Relaxed structures: P21/m Ir4Si5(001) on P-6m2 WC(10-10)

3 cells of Ir4Si5(001) on 8 of WC(10-10), with [100] along [1-210]; the film is strained by +4.6% and −1.4% in the plane and −0.7% along its normal. The learned potential PET-MAD placed the film on the substrate, for up to three pairs of terminations. DFT then relaxed up to 6 Å on each side of the interface, with the rest of the substrate held and the rest of the film rigid, and the same atoms of each slab alone.

The interface (40 C, 24 Ir, 30 Si and 40 W atoms), relaxed in r2SCAN+rVV10:
134
Lattice="0 5.8098 0 -11.3315 0 0 0 0 38.4" pbc="T T F"
W -8.501 0 7.576
W -5.668 0 7.576
W -2.835 0 7.576
W -0.002 0 7.576
W -8.501 2.905 7.576
W -5.668 2.905 7.576
W -2.835 2.905 7.576
W -0.002 2.905 7.576
C -9.918 1.452 8.302
C -7.086 1.452 8.302
C -4.253 1.452 8.302
C -1.42 1.452 8.302
C -9.918 4.357 8.302
C -7.086 4.357 8.302
C -4.253 4.357 8.302
C -1.42 4.357 8.302
W -8.5 1.453 10.007
W -5.667 1.453 10.007
W -2.834 1.453 10.007
W -0.002 1.453 10.007
W -8.5 4.357 10.007
W -5.667 4.357 10.007
W -2.834 4.357 10.007
W -0.002 4.357 10.007
C -9.92 0 10.863
C -7.087 0 10.863
C -4.254 0 10.863
C -1.422 0 10.863
C -9.92 2.905 10.863
C -7.087 2.905 10.863
C -4.254 2.905 10.863
C -1.422 2.905 10.863
W -8.499 0 12.537
W -5.666 0 12.537
W -2.833 0 12.537
W 0 0 12.537
W -8.499 2.905 12.537
W -5.666 2.905 12.537
W -2.833 2.905 12.537
W 0 2.905 12.537
C -9.915 1.453 13.376
C -7.082 1.453 13.376
C -4.249 1.453 13.376
C -1.416 1.453 13.376
C -9.915 4.357 13.376
C -7.082 4.357 13.376
C -4.249 4.357 13.376
C -1.416 4.357 13.376
W 0 1.458 15.044
W 0 4.347 15.04
W -8.499 1.462 15.053
W -5.666 1.462 15.051
W -2.832 1.462 15.053
W -8.498 4.353 15.057
W -5.666 4.353 15.06
W -2.833 4.353 15.057
C -9.919 0.001 15.857
C -7.081 0.006 15.859
C -4.251 0.006 15.859
C -1.412 0.001 15.857
C -9.915 2.899 15.912
C -7.079 2.908 15.931
C -4.252 2.908 15.931
C -1.416 2.899 15.912
W -8.489 0.01 17.513
W -5.666 0.038 17.513
W -2.842 0.01 17.513
W 0 5.79 17.507
W -8.508 2.886 17.616
W -5.666 2.882 17.645
W -2.823 2.886 17.616
W 0 2.885 17.595
C -9.989 1.421 18.311
C -7.112 1.432 18.296
C -4.219 1.432 18.296
C -1.342 1.421 18.311
C -9.88 4.361 18.293
C -7.079 4.426 18.342
C -4.252 4.426 18.342
C -1.451 4.361 18.293
Si -5.665 4.292 19.845
Ir -7.285 0.176 20.048
Ir -4.046 0.176 20.048
Si -9.53 5.006 19.984
Si -1.8 5.007 19.984
Ir 0 0.864 20.082
Ir -5.666 2.484 21.258
Ir -9.589 2.95 21.272
Ir -1.742 2.951 21.272
Si -7.544 4.125 21.625
Si -3.787 4.125 21.625
Si 0.001 4.519 21.624
Si -7.542 0.931 22.318
Si -3.788 0.931 22.318
Si 0.001 1.146 22.441
Si -5.665 3.63 23.348
Si -9.444 3.736 23.408
Si -1.887 3.736 23.408
Ir -9.394 1.427 23.932
Ir -1.935 1.427 23.932
Ir -7.516 4.924 23.935
Ir -3.814 4.924 23.935
Ir -5.665 1.388 23.971
Ir 0.001 5.002 23.957
Si -7.554 2.687 25.024
Si -3.777 2.687 25.024
Si 0.001 2.687 25.024
Si -9.442 5.662 25.816
Si -5.665 5.662 25.816
Si -1.888 5.662 25.816
Ir -9.449 2.122 26.666
Ir -5.671 2.122 26.666
Ir -1.894 2.122 26.666
Ir -11.33 4.436 26.705
Ir -7.553 4.436 26.705
Ir -3.775 4.436 26.705
Si -7.557 0.895 27.581
Si -3.78 0.895 27.581
Si -0.003 0.895 27.581
Si -9.444 3.838 28.375
Si -5.667 3.838 28.375
Si -1.89 3.838 28.375
Ir -9.444 1.542 29.375
Ir -5.667 1.542 29.375
Ir -1.889 1.542 29.375
Ir -7.557 5.042 29.465
Ir -3.78 5.042 29.465
Ir -0.003 5.042 29.465
Si -7.554 2.74 29.985
Si -3.777 2.74 29.985
Si 0 2.74 29.985
Si -9.447 5.524 30.825
Si -5.67 5.524 30.825
Si -1.892 5.524 30.825

The strained slab of P21/m Ir4Si5(001) alone (24 Ir and 30 Si atoms), relaxed in r2SCAN+rVV10:
54
Lattice="0 5.8098 0 -11.3315 0 0 0 0 24" pbc="T T F"
Si -9.437 4.68 6.52
Si -5.658 4.664 6.513
Si -1.885 4.667 6.515
Ir -7.541 0.198 6.823
Ir -3.773 0.194 6.823
Ir 0 0.199 6.823
Ir -9.437 2.71 7.92
Ir -5.661 2.702 7.921
Ir -1.881 2.704 7.92
Si -11.327 4.148 8.234
Si -7.547 4.147 8.234
Si -3.771 4.144 8.234
Si -11.325 1.03 8.99
Si -7.548 1.029 8.99
Si -3.771 1.028 8.989
Si -9.437 3.704 10.014
Si -5.66 3.703 10.014
Si -1.883 3.703 10.014
Ir -9.436 1.414 10.577
Ir -5.659 1.414 10.578
Ir -1.883 1.414 10.578
Ir -11.326 4.945 10.555
Ir -7.548 4.945 10.555
Ir -3.771 4.944 10.555
Si -11.325 2.673 11.647
Si -7.548 2.673 11.647
Si -3.771 2.673 11.647
Si -9.436 5.649 12.439
Si -5.659 5.649 12.439
Si -1.882 5.649 12.439
Ir -9.443 2.108 13.289
Ir -5.666 2.108 13.289
Ir -1.889 2.108 13.289
Ir -11.324 4.423 13.328
Ir -7.547 4.423 13.328
Ir -3.77 4.423 13.328
Si -11.329 0.881 14.204
Si -7.552 0.881 14.204
Si -3.775 0.881 14.204
Si -9.439 3.825 14.998
Si -5.662 3.825 14.998
Si -1.885 3.825 14.998
Ir -9.438 1.528 15.998
Ir -5.661 1.528 15.998
Ir -1.884 1.528 15.998
Ir -11.329 5.029 16.089
Ir -7.552 5.029 16.089
Ir -3.775 5.029 16.089
Si -11.326 2.727 16.608
Si -7.549 2.727 16.608
Si -3.771 2.727 16.608
Si -9.441 5.51 17.448
Si -5.664 5.51 17.448
Si -1.887 5.51 17.448

The interface (40 C, 24 Ir, 30 Si and 40 W atoms), relaxed in r2SCAN+rVV10:
134
Lattice="0 5.8098 0 -11.3315 0 0 0 0 36" pbc="T T F"
W -8.501 0 6.528
W -5.668 0 6.528
W -2.835 0 6.528
W -0.002 0 6.528
W -8.501 2.905 6.528
W -5.668 2.905 6.528
W -2.835 2.905 6.528
W -0.002 2.905 6.528
C -9.918 1.452 7.255
C -7.086 1.452 7.255
C -4.253 1.452 7.255
C -1.42 1.452 7.255
C -9.918 4.357 7.255
C -7.086 4.357 7.255
C -4.253 4.357 7.255
C -1.42 4.357 7.255
W -8.5 1.453 8.959
W -5.667 1.453 8.959
W -2.834 1.453 8.959
W -0.002 1.453 8.959
W -8.5 4.357 8.959
W -5.667 4.357 8.959
W -2.834 4.357 8.959
W -0.002 4.357 8.959
C -9.92 0 9.815
C -7.087 0 9.815
C -4.254 0 9.815
C -1.422 0 9.815
C -9.92 2.905 9.815
C -7.087 2.905 9.815
C -4.254 2.905 9.815
C -1.422 2.905 9.815
W -8.499 0 11.489
W -5.666 0 11.489
W -2.833 0 11.489
W 0 0 11.489
W -8.499 2.905 11.489
W -5.666 2.905 11.489
W -2.833 2.905 11.489
W 0 2.905 11.489
C -9.915 1.453 12.328
C -7.082 1.453 12.328
C -4.249 1.453 12.328
C -1.416 1.453 12.328
C -9.915 4.357 12.328
C -7.082 4.357 12.328
C -4.249 4.357 12.328
C -1.416 4.357 12.328
W -8.497 1.457 14.008
W -5.666 1.468 13.995
W -2.835 1.457 14.008
W 0 1.453 14.014
W 0 4.345 14.006
W -8.496 4.351 14.008
W -5.666 4.362 14.002
W -2.836 4.351 14.008
C -7.07 0.011 14.818
C -4.261 0.011 14.818
C -9.912 5.796 14.807
C -1.42 5.796 14.807
C -9.917 2.889 14.88
C -7.08 2.914 14.871
C -4.252 2.914 14.871
C -1.414 2.889 14.88
W -5.666 0.05 16.476
W -8.492 2.909 16.549
W -2.839 2.909 16.549
W -8.504 5.795 16.468
W -2.827 5.795 16.468
W 0 5.754 16.462
W -5.666 2.933 16.563
W 0 2.869 16.627
C -9.866 4.351 17.233
C -1.466 4.351 17.233
C -9.909 1.359 17.259
C -1.422 1.359 17.259
C -6.999 4.411 17.252
C -4.332 4.411 17.252
C -7.123 1.512 17.369
C -4.208 1.512 17.369
Ir -5.665 4.879 18.935
Ir -9.759 5.748 18.896
Ir -1.572 5.748 18.896
Si -7.521 0.961 19.089
Si -3.809 0.962 19.089
Si 0 1.748 19.11
Si 0.001 4.13 19.967
Si -7.571 4.073 20.069
Si -3.759 4.073 20.068
Si -5.665 0.755 20.808
Si -9.496 1.009 20.946
Si -1.834 1.009 20.947
Ir -7.498 2.099 21.327
Ir -3.831 2.1 21.327
Ir 0.001 2.303 21.541
Ir -9.415 4.5 21.526
Ir -1.915 4.5 21.526
Ir -5.665 4.368 21.639
Si -7.538 5.715 22.587
Si -3.793 5.715 22.587
Si 0.001 5.763 22.568
Si -5.665 2.839 23.434
Si -9.428 2.89 23.366
Si -1.902 2.89 23.366
Ir -7.553 1.646 24.24
Ir -3.776 1.646 24.24
Ir 0.001 1.646 24.24
Ir -9.444 5.129 24.258
Ir -5.667 5.129 24.258
Ir -1.889 5.129 24.258
Si -7.554 3.913 25.106
Si -3.776 3.913 25.106
Si 0.001 3.913 25.106
Si -9.441 1.083 25.91
Si -5.663 1.083 25.91
Si -1.886 1.083 25.91
Ir -7.554 2.35 26.918
Ir -3.777 2.35 26.918
Ir 0 2.35 26.918
Ir -9.443 4.576 27.062
Ir -5.666 4.576 27.062
Ir -1.889 4.576 27.062
Si -11.33 0.03 27.513
Si -7.553 0.03 27.513
Si -3.776 0.03 27.513
Si -9.44 2.66 28.539
Si -5.662 2.66 28.539
Si -1.885 2.66 28.539
Si -9.444 5.594 29.325
Si -5.667 5.594 29.325
Si -1.89 5.594 29.325
Ir -7.556 1.176 29.482
Ir -3.779 1.176 29.482
Ir -0.002 1.176 29.482

The strained slab of P21/m Ir4Si5(001) alone (24 Ir and 30 Si atoms), relaxed in r2SCAN+rVV10:
54
Lattice="0 5.8098 0 -11.3315 0 0 0 0 24" pbc="T T F"
Ir -9.44 5.559 6.762
Ir -5.662 5.562 6.763
Ir -1.889 5.56 6.766
Si -7.55 1.153 6.891
Si -3.776 1.171 6.888
Si 0 1.155 6.89
Si -3.773 4.046 7.627
Si -7.55 4.057 7.634
Si -0.002 4.054 7.63
Si -9.441 0.918 8.705
Si -5.663 0.917 8.707
Si -1.887 0.917 8.708
Ir -11.33 2.173 9.163
Ir -7.552 2.173 9.162
Ir -3.775 2.173 9.17
Ir -9.442 4.432 9.345
Ir -5.663 4.431 9.345
Ir -1.887 4.43 9.346
Si -7.553 5.703 10.33
Si -3.774 5.704 10.33
Si 0.001 5.704 10.331
Si -9.441 2.87 11.145
Si -5.664 2.87 11.146
Si -1.886 2.87 11.146
Ir -11.329 1.643 11.997
Ir -7.552 1.643 11.997
Ir -3.775 1.643 11.997
Ir -9.443 5.126 12.015
Ir -5.665 5.126 12.015
Ir -1.888 5.126 12.015
Si -11.33 3.91 12.864
Si -7.553 3.91 12.864
Si -3.775 3.91 12.864
Si -9.44 1.08 13.667
Si -5.662 1.08 13.667
Si -1.885 1.08 13.667
Ir -11.33 2.348 14.675
Ir -7.553 2.348 14.675
Ir -3.776 2.348 14.675
Ir -9.442 4.573 14.819
Ir -5.665 4.573 14.819
Ir -1.888 4.573 14.819
Si -11.329 0.027 15.27
Si -7.552 0.027 15.27
Si -3.774 0.027 15.27
Si -9.438 2.658 16.296
Si -5.661 2.658 16.296
Si -1.884 2.658 16.296
Si -9.443 5.591 17.083
Si -5.666 5.591 17.083
Si -1.889 5.591 17.083
Ir -7.555 1.173 17.239
Ir -3.778 1.173 17.239
Ir -0.001 1.173 17.239

The interface (40 C, 24 Ir, 30 Si and 40 W atoms), relaxed in r2SCAN+rVV10:
134
Lattice="0 5.8098 0 -11.3315 0 0 0 0 38.4" pbc="T T F"
W -8.501 0 7.607
W -5.668 0 7.607
W -2.835 0 7.607
W -0.002 0 7.607
W -8.501 2.905 7.607
W -5.668 2.905 7.607
W -2.835 2.905 7.607
W -0.002 2.905 7.607
C -9.918 1.452 8.333
C -7.086 1.452 8.333
C -4.253 1.452 8.333
C -1.42 1.452 8.333
C -9.918 4.357 8.333
C -7.086 4.357 8.333
C -4.253 4.357 8.333
C -1.42 4.357 8.333
W -8.5 1.453 10.038
W -5.667 1.453 10.038
W -2.834 1.453 10.038
W -0.002 1.453 10.038
W -8.5 4.357 10.038
W -5.667 4.357 10.038
W -2.834 4.357 10.038
W -0.002 4.357 10.038
C -9.92 0 10.894
C -7.087 0 10.894
C -4.254 0 10.894
C -1.422 0 10.894
C -9.92 2.905 10.894
C -7.087 2.905 10.894
C -4.254 2.905 10.894
C -1.422 2.905 10.894
W -8.499 0 12.568
W -5.666 0 12.568
W -2.833 0 12.568
W 0 0 12.568
W -8.499 2.905 12.568
W -5.666 2.905 12.568
W -2.833 2.905 12.568
W 0 2.905 12.568
C -9.915 1.453 13.406
C -7.082 1.453 13.406
C -4.249 1.453 13.406
C -1.416 1.453 13.406
C -9.915 4.357 13.406
C -7.082 4.357 13.406
C -4.249 4.357 13.406
C -1.416 4.357 13.406
W -8.495 1.45 15.08
W -5.662 1.452 15.084
W -2.832 1.457 15.092
W -0.001 1.455 15.072
W -8.494 4.36 15.078
W -5.663 4.361 15.084
W -2.834 4.365 15.088
W -0.003 4.364 15.065
C -9.911 0 15.906
C -4.244 0.002 15.928
C -1.427 0.011 15.932
C -9.909 2.91 15.89
C -7.079 2.905 15.919
C -4.243 2.905 15.927
C -1.425 2.912 15.921
C -7.079 5.808 15.928
W -11.329 2.951 17.535
W -11.329 0.006 17.557
W -8.491 2.906 17.57
W -5.652 2.893 17.571
W -2.815 2.905 17.622
W -8.509 5.807 17.592
W -5.654 5.799 17.587
W -2.832 5.801 17.624
C -9.973 1.458 18.227
C -7.107 1.454 18.295
C -4.242 1.465 18.324
C -7.051 4.327 18.343
C -4.227 4.346 18.285
C -9.918 4.353 18.331
C -1.391 4.388 18.363
C -1.382 1.541 18.515
Si -11.102 1.537 19.736
Si -7.467 1.606 20.102
Si -4.12 1.233 20.172
Si -9.808 4.39 20.185
Si -6.562 4.466 20.151
Si -1.662 4.548 20.19
Ir -4.092 4.696 20.278
Ir -1.927 2.201 20.906
Ir -8.245 5.637 21.297
Ir -9.568 2.336 21.368
Ir -5.714 2.523 21.365
Ir -0.055 5.761 21.373
Si -3.69 3.412 22.305
Si -0.08 3.534 22.323
Si -7.653 3.515 22.412
Si -1.92 0.664 22.981
Si -5.699 0.714 23.07
Si -9.544 0.645 23.254
Ir -3.785 5.264 23.789
Ir -1.911 2.925 23.869
Ir -9.467 2.92 24.041
Ir -5.654 2.969 24.019
Ir -0.108 5.223 24.04
Ir -7.572 5.288 23.997
Si -3.806 1.665 24.839
Si -7.552 1.733 24.894
Si -0.065 1.684 24.887
Si -9.513 4.665 25.666
Si -5.736 4.665 25.666
Si -1.959 4.665 25.666
Ir -7.627 0.085 26.714
Ir -3.85 0.085 26.714
Ir -0.072 0.085 26.714
Ir -9.513 2.358 26.749
Ir -5.736 2.358 26.749
Ir -1.959 2.358 26.749
Si -7.623 3.602 27.297
Si -3.846 3.602 27.297
Si -0.069 3.602 27.297
Si -9.512 0.464 28.287
Si -5.735 0.464 28.287
Si -1.958 0.464 28.287
Si -9.515 3.162 29.071
Si -5.737 3.162 29.071
Si -1.96 3.162 29.071
Ir -7.626 4.614 29.405
Ir -3.849 4.614 29.405
Ir -0.071 4.614 29.405
Ir -9.513 1.269 30.455
Ir -5.736 1.269 30.455
Ir -1.959 1.269 30.455
Si -7.624 2.618 30.756
Si -3.847 2.618 30.756
Si -0.07 2.618 30.756

The strained slab of P21/m Ir4Si5(001) alone (24 Ir and 30 Si atoms), relaxed in r2SCAN+rVV10:
54
Lattice="0 5.8098 0 -11.3315 0 0 0 0 24" pbc="T T F"
Si -7.598 1.977 6.596
Si -3.82 1.977 6.596
Si -0.043 1.977 6.596
Si -9.486 4.729 7.35
Si -5.709 4.729 7.35
Si -1.932 4.729 7.35
Ir -9.486 2.441 7.92
Ir -5.709 2.441 7.92
Ir -1.932 2.441 7.92
Ir -7.598 0.108 7.968
Ir -3.82 0.108 7.968
Ir -0.043 0.108 7.968
Si -7.597 3.669 8.998
Si -3.82 3.669 8.998
Si -0.043 3.669 8.998
Si -9.485 0.787 9.782
Si -5.708 0.787 9.782
Si -1.931 0.787 9.782
Ir -9.485 3.036 10.683
Ir -5.708 3.036 10.683
Ir -1.931 3.036 10.683
Ir -7.596 5.363 10.684
Ir -3.819 5.363 10.684
Ir -0.042 5.363 10.684
Si -7.597 1.802 11.554
Si -3.82 1.802 11.554
Si -0.042 1.802 11.554
Si -9.485 4.786 12.36
Si -5.708 4.786 12.36
Si -1.931 4.786 12.36
Ir -7.599 0.206 13.408
Ir -3.822 0.206 13.408
Ir -0.045 0.206 13.408
Ir -9.485 2.478 13.444
Ir -5.708 2.478 13.444
Ir -1.931 2.478 13.444
Si -7.595 3.722 13.991
Si -3.818 3.722 13.991
Si -0.041 3.722 13.991
Si -9.484 0.585 14.982
Si -5.707 0.585 14.982
Si -1.93 0.585 14.982
Si -9.487 3.283 15.765
Si -5.71 3.283 15.765
Si -1.932 3.283 15.765
Ir -7.598 4.734 16.1
Ir -3.821 4.734 16.1
Ir -0.043 4.734 16.1
Ir -9.486 1.39 17.149
Ir -5.708 1.39 17.149
Ir -1.931 1.39 17.149
Si -7.596 2.739 17.45
Si -3.819 2.739 17.45
Si -0.042 2.739 17.45
